Relaxed structures from a DFT study of interstitial H in amorphous In-Ga-Zn oxide (In:Ga:Zn = 1:3:6)

They can include metastable forms and reference structures, such as a clean host or a free molecule. Learned potentials proposed many of the starting structures, and made any amorphous part.

A periodic cell (Ga21HIn7O84Zn42, charge -1), relaxed in r2SCAN:
155
Lattice="12.4301 0 0 0 12.4301 0 0 0 12.4301" pbc="T T T"
O 0.547 4.383 0.247
Ga 8.21 9.494 0.163
Zn 5.646 11.434 0.241
Zn 3.305 1.484 0.383
Ga 3.652 8.788 0.354
Zn 6.23 6.857 0.46
Zn 5.119 4.137 0.844
O 3.494 5.231 0.895
O 7.562 11.084 0.906
O 5.09 9.76 0.998
Zn 11.377 3.496 1.136
Ga 8.828 12.39 1.217
O 4.482 0.217 1.272
Ga 1.948 4.351 1.409
Zn 11.291 8.605 1.377
O 9.362 8.898 1.427
O 11.507 6.556 1.499
O 2.461 2.634 1.71
Zn 9.571 5.931 1.694
O 0.637 9.873 1.705
O 2.746 8.124 1.778
O 10.638 12.135 1.859
O 9.656 3.934 2.068
Zn 5.972 1.083 2.166
O 7.888 1.182 2.157
O 5.918 3.095 2.221
O 5.696 6.341 2.184
Zn 7.927 3.14 2.492
Zn 0.097 11.553 2.575
O 1.684 0.203 2.709
O 12.269 2.908 2.797
In 3.584 6.495 2.823
O 1.669 5.388 2.917
Zn 5.223 9.505 2.872
Zn 3.556 12.204 3.009
Ga 1.363 1.948 3.106
Zn 0.182 6.803 3.092
Ga 1.89 9.286 3.1
O 8.448 6.569 3.256
O 11.196 8.309 3.466
In 9.103 8.684 3.517
O 3.434 10.322 3.522
Ga 6.465 7.187 3.601
Zn 10.623 3.291 3.696
Zn 10.239 0.013 3.767
O 7.032 9.002 3.778
O 4.977 0.922 3.924
O 4.627 7.915 4.021
O 1.579 7.742 4.147
In 5.126 3.095 4.201
O 0.697 10.404 4.246
O 7.341 3.649 4.417
O 4.125 4.928 4.421
O 9.707 1.748 4.459
O 2.386 2.596 4.517
O 12.128 0.494 4.56
Zn 2.155 4.481 4.608
O 9.773 10.733 4.593
O 10.472 4.693 5.044
In 8.423 5.371 5.068
H 5.16 11.104 5.138
In 11.43 9.442 5.2
O 6.676 6.593 5.35
Zn 4.101 9.516 5.252
Zn 8.012 2.109 5.389
Ga 0.928 11.848 5.383
Ga 5.55 0.205 5.671
O 7.38 0.334 5.719
O 9.349 8.239 5.727
Zn 11.017 1.403 5.848
O 0.935 5.149 5.9
Zn 4.952 5.906 5.953
Zn 1.432 7.03 5.958
Zn 7.261 8.487 6.007
Zn 8.62 11.345 6.083
O 2.344 0.197 6.178
O 5.06 2.14 6.198
Zn 2.81 2.048 6.3
Ga 11.775 4.42 6.301
O 12.189 8.005 6.597
O 5.378 8.845 6.633
O 2.708 9.646 6.744
O 12.33 10.913 6.739
O 11.938 2.674 6.903
O 3.252 6.439 6.854
O 10.009 0.234 7.139
O 8.636 5.816 7.112
O 8.295 2.786 7.213
In 10.31 7.133 7.247
O 7.771 10.041 7.255
Zn 0.952 9.387 7.542
Zn 3.132 11.475 7.498
O 5.075 11.973 7.473
O 5.666 4.922 7.56
Zn 3.865 8.163 7.589
Ga 5.119 3.199 7.74
O 3.185 3.403 7.659
O 11.111 5.186 7.888
Zn 5.896 10.216 7.902
Ga 8.812 1.323 8.139
Ga 11.311 11.688 8.102
Zn 9.178 4.205 8.209
Ga 2.87 5.173 8.216
Zn 7.056 6.021 8.374
Ga 11.819 2.238 8.701
O 1.343 6.177 8.72
O 10.469 10.363 8.922
O 7.72 0.233 9.025
O 12.341 0.512 8.986
In 8.555 9.326 9.037
O 6.888 7.818 9.079
Zn 5.708 0.214 9.15
O 10.021 2.366 9.24
O 9.958 7.773 9.231
O 5.334 2.239 9.335
Ga 12.319 5.23 9.324
O 2.871 11.761 9.349
O 3.443 8.239 9.407
O 0.705 9.036 9.377
O 0.402 3.48 9.557
O 8.295 5.127 9.71
O 3.53 4.838 9.91
Ga 1.765 7.651 9.896
O 5.504 10.107 9.881
Zn 3.492 10.128 10.042
Zn 11.325 9.072 10.103
Zn 1.442 0.114 10.296
Zn 3.529 2.965 10.297
Ga 5.89 8.399 10.527
Zn 9.636 6.421 10.614
O 11.49 5.96 10.71
Zn 8.061 11.954 10.777
O 8.635 10.143 10.917
O 2.212 1.766 11.14
Ga 6.151 2.061 11.107
O 6.156 0.207 11.168
Zn 9.608 2.202 11.18
O 7.778 2.841 11.45
Zn 0.673 2.899 11.418
Ga 7.711 4.706 11.422
Zn 3.527 5.958 11.468
O 1.8 6.954 11.557
O 4.628 7.6 11.713
O 2.598 9.896 11.784
O 0.407 11.777 11.768
O 9.398 0.378 11.92
O 6.052 5.176 11.912
O 7.158 8.175 11.916
O 11.873 8.897 11.927
O 4.681 2.678 11.967
O 11.352 2.234 12.065
O 8.931 5.762 12.3
Zn 0.106 6.366 12.283
Ga 0.834 10.062 12.269
Zn 11.348 0.281 12.401

A periodic cell (Ga21HIn7O84Zn42, charge -1), relaxed in HSE06:
155
Lattice="12.4301 0 0 0 12.4301 0 0 0 12.4301" pbc="T T T"
Ga 8.205 9.498 0.168
Zn 5.644 11.444 0.249
O 0.556 4.375 0.256
Zn 3.307 1.49 0.389
Zn 6.221 6.845 0.446
Ga 3.659 8.79 0.355
Zn 5.127 4.127 0.838
O 3.506 5.226 0.889
O 7.565 11.092 0.893
O 5.086 9.765 1.002
Zn 11.39 3.471 1.143
Ga 8.828 12.391 1.213
O 4.489 0.224 1.283
Ga 1.962 4.356 1.407
Zn 11.274 8.611 1.37
O 9.348 8.913 1.44
O 11.512 6.569 1.495
O 2.46 2.641 1.715
Zn 9.577 5.923 1.684
O 0.65 9.88 1.716
O 2.766 8.127 1.785
O 10.628 12.131 1.862
O 9.662 3.932 2.061
Zn 5.968 1.1 2.187
O 7.888 1.177 2.152
O 5.929 3.108 2.235
O 5.695 6.36 2.183
Zn 7.94 3.128 2.492
Zn 0.112 11.555 2.596
O 1.689 0.215 2.721
O 12.265 2.899 2.803
In 3.601 6.494 2.81
O 1.697 5.401 2.906
Zn 5.213 9.497 2.874
Zn 3.559 12.208 3.018
Ga 1.366 1.956 3.106
Zn 0.188 6.81 3.082
Ga 1.898 9.287 3.101
O 8.447 6.563 3.256
O 11.183 8.318 3.464
In 9.101 8.668 3.522
O 3.437 10.322 3.53
Ga 6.466 7.185 3.603
Zn 10.617 3.293 3.694
Zn 10.231 0 3.77
O 7.037 8.99 3.783
O 4.975 0.95 3.941
O 4.624 7.908 4.021
O 1.565 7.752 4.142
In 5.178 3.114 4.217
O 0.704 10.399 4.26
O 7.361 3.648 4.425
O 4.139 4.912 4.417
O 9.717 1.743 4.459
O 2.331 2.602 4.538
O 12.114 0.461 4.565
Zn 2.163 4.486 4.598
O 9.774 10.721 4.608
O 10.458 4.688 5.045
In 8.424 5.381 5.064
H 5.172 11.113 5.118
In 11.433 9.444 5.184
O 6.674 6.582 5.342
Zn 4.082 9.496 5.26
Zn 8.037 2.107 5.402
Ga 0.922 11.839 5.397
Ga 5.558 0.213 5.669
O 7.382 0.334 5.713
O 9.338 8.223 5.72
Zn 11.024 1.393 5.847
O 0.912 5.159 5.863
Zn 1.415 7.029 5.947
Zn 4.946 5.903 5.952
Zn 7.251 8.489 5.997
Zn 8.614 11.341 6.09
O 2.33 0.197 6.186
O 5.069 2.157 6.202
Zn 2.816 2.047 6.29
Ga 11.769 4.425 6.292
O 12.17 8.014 6.582
O 5.371 8.837 6.638
O 12.32 10.91 6.745
O 2.701 9.64 6.752
O 11.92 2.684 6.899
O 3.246 6.433 6.856
O 10.013 0.236 7.147
O 8.638 5.82 7.102
O 8.311 2.78 7.219
In 10.301 7.141 7.237
O 7.775 10.032 7.266
Zn 0.937 9.387 7.539
Zn 3.136 11.48 7.496
O 5.081 11.974 7.465
O 5.66 4.927 7.567
Zn 3.851 8.158 7.593
Ga 5.108 3.21 7.744
O 3.184 3.408 7.659
O 11.112 5.2 7.872
Zn 5.896 10.209 7.898
Ga 8.828 1.325 8.149
Ga 11.308 11.688 8.107
Zn 9.177 4.212 8.196
Ga 2.878 5.174 8.221
Zn 7.059 6.025 8.377
Ga 11.818 2.237 8.692
O 1.345 6.163 8.72
O 10.459 10.385 8.946
O 7.73 0.249 9.034
O 12.338 0.516 8.979
In 8.562 9.324 9.038
Zn 5.728 0.233 9.13
O 6.904 7.819 9.096
O 10.03 2.36 9.243
O 9.96 7.781 9.212
O 5.339 2.247 9.332
Ga 12.315 5.229 9.308
O 2.845 11.733 9.343
O 3.424 8.227 9.407
O 0.691 9.012 9.367
O 0.383 3.481 9.554
O 8.3 5.123 9.704
O 3.529 4.837 9.912
Ga 1.753 7.64 9.892
O 5.492 10.094 9.873
Zn 3.482 10.112 10.047
Zn 11.327 9.083 10.105
Zn 1.442 0.119 10.297
Zn 3.541 2.965 10.305
Ga 5.904 8.409 10.534
Zn 9.641 6.413 10.594
O 11.494 5.963 10.693
Zn 8.057 11.945 10.781
O 8.61 10.13 10.912
O 2.213 1.775 11.141
Ga 6.159 2.057 11.099
O 6.155 0.209 11.161
Zn 9.612 2.188 11.177
O 7.781 2.841 11.437
Zn 0.665 2.902 11.411
Ga 7.723 4.702 11.415
Zn 3.522 5.97 11.465
O 1.789 6.946 11.55
O 4.629 7.609 11.705
O 2.594 9.886 11.793
O 0.416 11.783 11.781
O 9.397 0.371 11.92
O 6.07 5.164 11.914
O 7.147 8.186 11.935
O 11.866 8.931 11.934
O 4.695 2.668 11.967
O 11.353 2.226 12.069
O 8.934 5.762 12.288
Zn 0.1 6.343 12.275
Ga 0.837 10.072 12.284
Zn 11.345 0.274 12.408
